Relaxed surfaces of TlTh4Pd15 (P4/m)

Miller indices refer to the conventional cell with roughly a = 9.3 Å, c = 4.2 Å. A slab's termination, or an adsorbate's site, needn't be the most stable one. Unless it was free, the lattice is the bulk crystal's, which may come from another functional.

A (311) slab (60 Pd, 16 Th and 4 Tl atoms), relaxed in r2SCAN:
80
Lattice="10.1944 0 0 5.0692 14.7304 0 0 0 22.8923" pbc="T T F"
Tl 8.481 2.959 7.744
Th 3.394 0.013 7.765
Th 3.426 5.893 7.784
Th 8.453 8.783 7.793
Th 13.565 11.797 7.764
Pd 0.863 1.424 7.922
Pd 5.892 1.506 7.924
Pd 3.401 2.956 7.904
Pd 11.041 4.488 7.926
Pd 11.035 7.378 7.914
Pd 3.393 8.854 7.901
Pd 5.918 10.296 7.907
Pd 11.01 10.32 7.905
Pd 8.473 11.773 7.913
Pd 5.931 13.241 7.898
Pd 10.992 13.254 7.897
Pd 13.584 14.692 7.916
Pd 5.887 4.482 8.015
Pd 8.466 5.968 8.018
Pd 5.927 7.373 8.022
Th 6.795 0.053 10.171
Pd 4.209 1.475 10.24
Th 1.646 2.972 10.167
Pd 11.892 5.911 10.244
Pd 4.196 7.354 10.25
Th 11.89 8.852 10.213
Pd 4.202 10.359 10.234
Th 6.763 11.762 10.215
Pd 11.882 11.813 10.229
Pd 9.304 13.29 10.247
Pd 14.404 13.256 10.229
Pd 6.771 14.728 10.24
Pd 9.328 1.49 10.296
Pd 6.781 2.954 10.282
Pd 4.202 4.449 10.251
Pd 9.325 4.424 10.284
Tl 6.78 5.897 10.305
Pd 9.32 7.409 10.261
Pd 6.815 8.859 10.26
Pd 9.32 10.306 10.254
Pd 2.543 1.472 12.645
Pd 2.527 4.456 12.638
Pd 5.031 5.904 12.632
Pd 7.651 7.409 12.643
Pd 12.721 7.353 12.632
Tl 5.066 8.865 12.587
Pd 10.149 8.852 12.649
Pd 7.645 10.314 12.641
Pd 12.716 10.338 12.609
Pd 5.065 11.808 12.61
Pd 12.713 13.273 12.596
Pd 5.075 0.034 12.652
Pd 7.637 1.506 12.663
Pd 10.159 2.949 12.663
Th 5.083 3 12.678
Pd 7.645 4.404 12.658
Th 10.151 5.911 12.679
Th 10.201 11.79 12.725
Pd 7.637 13.288 12.653
Th 15.247 14.71 12.721
Pd 5.919 7.39 14.87
Pd 3.38 8.795 14.874
Pd 5.96 10.281 14.877
Pd 8.457 0.071 14.977
Pd 0.855 1.508 14.995
Pd 5.916 1.521 14.994
Pd 3.373 2.99 14.98
Pd 11.032 4.443 14.988
Pd 5.929 4.467 14.985
Pd 8.454 5.909 14.991
Pd 11.006 7.385 14.978
Pd 11 10.274 14.966
Pd 8.446 11.807 14.988
Pd 5.955 13.256 14.968
Pd 10.984 13.339 14.971
Th 3.384 0.019 15.127
Th 8.476 2.966 15.128
Th 3.394 5.98 15.1
Th 8.421 8.869 15.109
Tl 13.561 11.804 15.148

A (311) slab with H added as an adsorbate (1 H, 60 Pd, 16 Th and 4 Tl atoms), relaxed in r2SCAN with the first 40 atoms held:
81
Lattice="10.1944 0 0 5.0692 14.7304 0 0 0 22.8923" pbc="T T F"
Th 3.394 0.013 6.515
Tl 8.481 2.959 6.494
Th 3.426 5.893 6.534
Th 8.453 8.783 6.543
Th 13.565 11.797 6.514
Pd 5.931 13.241 6.648
Pd 10.992 13.254 6.647
Pd 0.863 1.424 6.672
Pd 5.892 1.506 6.674
Pd 3.401 2.956 6.654
Pd 11.041 4.488 6.676
Pd 11.035 7.378 6.664
Pd 3.393 8.854 6.651
Pd 5.918 10.296 6.657
Pd 11.01 10.32 6.655
Pd 8.473 11.773 6.663
Pd 13.584 14.692 6.666
Pd 5.887 4.482 6.765
Pd 8.466 5.968 6.768
Pd 5.927 7.373 6.772
Th 6.795 0.053 8.921
Th 1.646 2.972 8.917
Pd 4.209 1.475 8.99
Pd 9.328 1.49 9.046
Pd 6.781 2.954 9.032
Pd 4.202 4.449 9.001
Pd 9.325 4.424 9.034
Pd 11.892 5.911 8.994
Pd 4.196 7.354 9
Pd 9.32 7.409 9.011
Pd 6.815 8.859 9.01
Th 11.89 8.852 8.963
Pd 9.32 10.306 9.004
Pd 4.202 10.359 8.984
Th 6.763 11.762 8.965
Pd 11.882 11.813 8.979
Pd 9.304 13.29 8.997
Pd 14.404 13.256 8.979
Pd 6.771 14.728 8.99
Tl 6.78 5.897 9.055
Tl 5.063 8.871 11.325
Pd 12.708 13.28 11.341
Pd 5.071 0.034 11.402
Pd 2.542 1.47 11.395
Pd 7.637 1.508 11.414
Pd 10.156 2.95 11.413
Th 5.083 3 11.426
Pd 7.647 4.4 11.409
Pd 2.525 4.456 11.384
Pd 5.036 5.915 11.396
Th 10.147 5.91 11.426
Pd 7.639 7.413 11.406
Pd 12.723 7.358 11.396
Pd 10.149 8.852 11.395
Pd 7.641 10.312 11.403
Pd 12.716 10.336 11.367
Pd 5.068 11.805 11.366
Pd 7.635 13.285 11.403
Th 10.198 11.793 11.472
Th 15.245 14.711 11.474
Pd 8.45 0.087 13.731
Pd 0.854 1.507 13.745
Pd 5.915 1.527 13.743
Pd 3.368 2.984 13.732
Pd 11.019 4.439 13.741
Pd 5.921 4.478 13.731
Pd 8.444 5.926 13.734
Pd 5.906 7.412 13.666
Pd 11.022 7.383 13.727
Pd 3.392 8.816 13.67
Pd 5.933 10.29 13.672
Pd 11.009 10.282 13.713
Pd 8.438 11.793 13.735
Pd 5.956 13.26 13.717
Pd 10.971 13.348 13.72
Th 3.369 5.936 13.837
Th 8.465 8.874 13.847
Th 3.382 0.017 13.881
Th 8.473 2.971 13.882
Tl 13.538 11.861 13.887
H 5.068 8.863 14.499

A (311) slab with H added as an adsorbate (1 H, 60 Pd, 16 Th and 4 Tl atoms), relaxed in r2SCAN with the first 40 atoms held:
81
Lattice="10.1944 0 0 5.0692 14.7304 0 0 0 22.8923" pbc="T T F"
Th 3.394 0.013 6.515
Tl 8.481 2.959 6.494
Th 3.426 5.893 6.534
Th 8.453 8.783 6.543
Th 13.565 11.797 6.514
Pd 5.931 13.241 6.648
Pd 10.992 13.254 6.647
Pd 0.863 1.424 6.672
Pd 5.892 1.506 6.674
Pd 3.401 2.956 6.654
Pd 11.041 4.488 6.676
Pd 11.035 7.378 6.664
Pd 3.393 8.854 6.651
Pd 5.918 10.296 6.657
Pd 11.01 10.32 6.655
Pd 8.473 11.773 6.663
Pd 13.584 14.692 6.666
Pd 5.887 4.482 6.765
Pd 8.466 5.968 6.768
Pd 5.927 7.373 6.772
Th 6.795 0.053 8.921
Th 1.646 2.972 8.917
Pd 4.209 1.475 8.99
Pd 9.328 1.49 9.046
Pd 6.781 2.954 9.032
Pd 4.202 4.449 9.001
Pd 9.325 4.424 9.034
Pd 11.892 5.911 8.994
Pd 4.196 7.354 9
Pd 9.32 7.409 9.011
Pd 6.815 8.859 9.01
Th 11.89 8.852 8.963
Pd 9.32 10.306 9.004
Pd 4.202 10.359 8.984
Th 6.763 11.762 8.965
Pd 11.882 11.813 8.979
Pd 9.304 13.29 8.997
Pd 14.404 13.256 8.979
Pd 6.771 14.728 8.99
Tl 6.78 5.897 9.055
Tl 5.063 8.869 11.338
Pd 5.078 0.023 11.416
Pd 2.542 1.473 11.394
Pd 7.639 1.503 11.417
Pd 10.156 2.947 11.416
Th 5.086 2.995 11.428
Pd 7.647 4.4 11.41
Pd 2.528 4.453 11.389
Pd 5.032 5.898 11.384
Th 10.153 5.909 11.428
Pd 12.722 7.349 11.383
Pd 7.649 7.405 11.392
Pd 10.15 8.859 11.411
Pd 7.655 10.321 11.403
Pd 12.704 10.342 11.377
Pd 5.074 11.808 11.353
Th 10.195 11.79 11.446
Pd 7.643 13.285 11.413
Pd 12.705 13.267 11.359
Th 15.245 14.706 11.475
Pd 5.906 7.392 13.616
Pd 3.373 8.8 13.626
Pd 5.988 10.282 13.638
Pd 8.453 0.061 13.73
Pd 0.848 1.511 13.748
Pd 3.373 2.994 13.735
Pd 11.033 4.445 13.739
Pd 5.93 4.465 13.733
Pd 8.448 5.904 13.739
Pd 10.995 7.401 13.729
Pd 5.988 13.266 13.728
Pd 5.913 1.506 13.75
Th 3.388 5.979 13.849
Th 8.409 8.83 13.849
Pd 11.004 10.32 13.759
Pd 8.469 11.81 13.782
Pd 10.983 13.3 13.769
Th 3.378 0.057 13.874
Th 8.475 2.962 13.882
Tl 13.646 11.812 13.885
H 10.146 11.779 14.59

A (311) slab with H added as an adsorbate (1 H, 60 Pd, 16 Th and 4 Tl atoms), relaxed in r2SCAN with the first 40 atoms held:
81
Lattice="10.1944 0 0 5.0692 14.7304 0 0 0 22.8923" pbc="T T F"
Th 3.394 0.013 6.515
Tl 8.481 2.959 6.494
Th 3.426 5.893 6.534
Th 8.453 8.783 6.543
Th 13.565 11.797 6.514
Pd 5.931 13.241 6.648
Pd 10.992 13.254 6.647
Pd 0.863 1.424 6.672
Pd 5.892 1.506 6.674
Pd 3.401 2.956 6.654
Pd 11.041 4.488 6.676
Pd 11.035 7.378 6.664
Pd 3.393 8.854 6.651
Pd 5.918 10.296 6.657
Pd 11.01 10.32 6.655
Pd 8.473 11.773 6.663
Pd 13.584 14.692 6.666
Pd 5.887 4.482 6.765
Pd 8.466 5.968 6.768
Pd 5.927 7.373 6.772
Th 6.795 0.053 8.921
Th 1.646 2.972 8.917
Pd 4.209 1.475 8.99
Pd 9.328 1.49 9.046
Pd 6.781 2.954 9.032
Pd 4.202 4.449 9.001
Pd 9.325 4.424 9.034
Pd 11.892 5.911 8.994
Pd 4.196 7.354 9
Pd 9.32 7.409 9.011
Pd 6.815 8.859 9.01
Th 11.89 8.852 8.963
Pd 9.32 10.306 9.004
Pd 4.202 10.359 8.984
Th 6.763 11.762 8.965
Pd 11.882 11.813 8.979
Pd 9.304 13.29 8.997
Pd 14.404 13.256 8.979
Pd 6.771 14.728 8.99
Tl 6.78 5.897 9.055
Tl 5.058 8.87 11.338
Pd 12.715 13.271 11.345
Pd 5.073 0.03 11.402
Pd 2.543 1.47 11.395
Pd 7.637 1.502 11.415
Th 5.082 2.991 11.421
Pd 10.158 2.961 11.432
Pd 7.641 4.395 11.412
Pd 2.52 4.458 11.397
Pd 5.037 5.9 11.372
Th 10.139 5.907 11.414
Pd 12.708 7.341 11.39
Pd 7.649 7.411 11.394
Pd 10.148 8.836 11.419
Pd 7.648 10.312 11.391
Pd 12.714 10.334 11.363
Pd 5.067 11.812 11.362
Pd 7.636 13.285 11.403
Th 10.203 11.787 11.473
Th 15.247 14.712 11.47
Pd 5.924 7.399 13.626
Pd 3.372 8.772 13.632
Pd 5.95 10.289 13.627
Pd 8.453 0.058 13.729
Pd 0.851 1.516 13.749
Pd 5.905 1.516 13.746
Pd 3.373 2.997 13.733
Pd 5.934 4.448 13.744
Pd 8.408 5.906 13.715
Pd 10.985 10.269 13.719
Pd 8.439 11.811 13.737
Pd 5.949 13.266 13.717
Pd 10.979 13.337 13.717
Pd 10.993 4.435 13.771
Th 3.453 5.969 13.826
Pd 10.964 7.386 13.759
Th 3.376 0.017 13.882
Th 8.455 2.922 13.883
Th 8.391 8.906 13.86
Tl 13.545 11.794 13.907
H 11.028 5.921 14.76

A (311) slab with CO added as an adsorbate (1 C, 1 O, 60 Pd, 16 Th and 4 Tl atoms), relaxed in r2SCAN with the first 40 atoms held:
82
Lattice="10.1944 0 0 5.0692 14.7304 0 0 0 22.8923" pbc="T T F"
Th 3.394 0.013 6.515
Tl 8.481 2.959 6.494
Th 3.426 5.893 6.534
Th 8.453 8.783 6.543
Th 13.565 11.797 6.514
Pd 5.931 13.241 6.648
Pd 10.992 13.254 6.647
Pd 0.863 1.424 6.672
Pd 5.892 1.506 6.674
Pd 3.401 2.956 6.654
Pd 11.041 4.488 6.676
Pd 11.035 7.378 6.664
Pd 3.393 8.854 6.651
Pd 5.918 10.296 6.657
Pd 11.01 10.32 6.655
Pd 8.473 11.773 6.663
Pd 13.584 14.692 6.666
Pd 5.887 4.482 6.765
Pd 8.466 5.968 6.768
Pd 5.927 7.373 6.772
Th 6.795 0.053 8.921
Th 1.646 2.972 8.917
Pd 4.209 1.475 8.99
Pd 9.328 1.49 9.046
Pd 6.781 2.954 9.032
Pd 4.202 4.449 9.001
Pd 9.325 4.424 9.034
Pd 11.892 5.911 8.994
Pd 4.196 7.354 9
Pd 9.32 7.409 9.011
Pd 6.815 8.859 9.01
Th 11.89 8.852 8.963
Pd 9.32 10.306 9.004
Pd 4.202 10.359 8.984
Th 6.763 11.762 8.965
Pd 11.882 11.813 8.979
Pd 9.304 13.29 8.997
Pd 14.404 13.256 8.979
Pd 6.771 14.728 8.99
Tl 6.78 5.897 9.055
Tl 5.059 8.881 11.293
Pd 12.702 13.288 11.338
Pd 5.064 0.035 11.404
Pd 2.54 1.468 11.396
Pd 7.634 1.512 11.414
Th 5.085 3 11.42
Pd 10.151 2.952 11.415
Pd 7.643 4.407 11.413
Pd 2.522 4.454 11.383
Pd 5.03 5.923 11.407
Th 10.143 5.912 11.422
Pd 2.54 7.355 11.415
Pd 7.642 7.426 11.417
Pd 10.161 8.854 11.398
Pd 7.64 10.3 11.422
Pd 12.718 10.344 11.372
Pd 5.058 11.805 11.37
Pd 7.629 13.278 11.409
Th 10.192 11.799 11.468
Th 15.243 14.714 11.472
Pd 8.441 0.104 13.734
Pd 0.846 1.504 13.747
Pd 5.904 1.534 13.742
Pd 3.362 2.971 13.737
Pd 11.002 4.435 13.746
Pd 5.912 4.491 13.736
Pd 8.447 5.946 13.741
Pd 5.902 7.43 13.663
Pd 11.054 7.376 13.74
Pd 3.394 8.85 13.689
Pd 5.91 10.314 13.692
Pd 11.033 10.301 13.724
Pd 8.436 11.774 13.747
Pd 5.945 13.26 13.724
Pd 10.949 13.349 13.726
Th 3.34 5.853 13.841
Th 3.37 0.006 13.889
Th 8.461 2.969 13.885
Th 8.557 8.875 13.858
Tl 13.506 11.934 13.916
C 5.07 8.864 14.959
O 5.061 8.875 16.141

A (311) slab with CO added as an adsorbate (1 C, 1 O, 60 Pd, 16 Th and 4 Tl atoms), relaxed in r2SCAN with the first 40 atoms held:
82
Lattice="10.1944 0 0 5.0692 14.7304 0 0 0 22.8923" pbc="T T F"
Th 3.394 0.013 6.515
Tl 8.481 2.959 6.494
Th 3.426 5.893 6.534
Th 8.453 8.783 6.543
Th 13.565 11.797 6.514
Pd 5.931 13.241 6.648
Pd 10.992 13.254 6.647
Pd 0.863 1.424 6.672
Pd 5.892 1.506 6.674
Pd 3.401 2.956 6.654
Pd 11.041 4.488 6.676
Pd 11.035 7.378 6.664
Pd 3.393 8.854 6.651
Pd 5.918 10.296 6.657
Pd 11.01 10.32 6.655
Pd 8.473 11.773 6.663
Pd 13.584 14.692 6.666
Pd 5.887 4.482 6.765
Pd 8.466 5.968 6.768
Pd 5.927 7.373 6.772
Th 6.795 0.053 8.921
Th 1.646 2.972 8.917
Pd 4.209 1.475 8.99
Pd 9.328 1.49 9.046
Pd 6.781 2.954 9.032
Pd 4.202 4.449 9.001
Pd 9.325 4.424 9.034
Pd 11.892 5.911 8.994
Pd 4.196 7.354 9
Pd 9.32 7.409 9.011
Pd 6.815 8.859 9.01
Th 11.89 8.852 8.963
Pd 9.32 10.306 9.004
Pd 4.202 10.359 8.984
Th 6.763 11.762 8.965
Pd 11.882 11.813 8.979
Pd 9.304 13.29 8.997
Pd 14.404 13.256 8.979
Pd 6.771 14.728 8.99
Tl 6.78 5.897 9.055
Tl 5.06 8.877 11.339
Pd 5.075 0.017 11.429
Pd 2.541 1.475 11.393
Pd 7.639 1.497 11.422
Pd 10.153 2.945 11.417
Th 5.091 2.996 11.424
Pd 7.647 4.397 11.412
Pd 2.528 4.456 11.389
Pd 5.03 5.898 11.387
Th 10.155 5.91 11.424
Pd 7.649 7.404 11.393
Pd 12.72 7.352 11.388
Pd 10.149 8.865 11.424
Pd 7.673 10.324 11.415
Pd 12.699 10.354 11.388
Pd 5.088 11.809 11.355
Th 10.198 11.79 11.399
Pd 7.657 13.284 11.426
Pd 12.706 13.26 11.368
Th 15.245 14.702 11.472
Pd 5.896 7.391 13.618
Pd 3.381 8.813 13.633
Pd 8.466 0.047 13.737
Pd 3.372 3.009 13.738
Pd 5.926 4.456 13.732
Pd 11.028 4.454 13.738
Pd 8.448 5.888 13.742
Pd 10.985 7.417 13.735
Pd 6.028 10.278 13.656
Pd 6.029 13.277 13.743
Pd 0.837 1.517 13.751
Pd 5.905 1.49 13.754
Pd 11.021 10.349 13.782
Pd 8.509 11.808 13.799
Pd 11.007 13.268 13.78
Th 3.35 0.122 13.88
Th 8.466 2.953 13.885
Th 3.376 5.986 13.852
Th 8.379 8.768 13.856
Tl 13.734 11.805 13.918
C 10.182 11.794 15.085
O 10.25 11.795 16.263
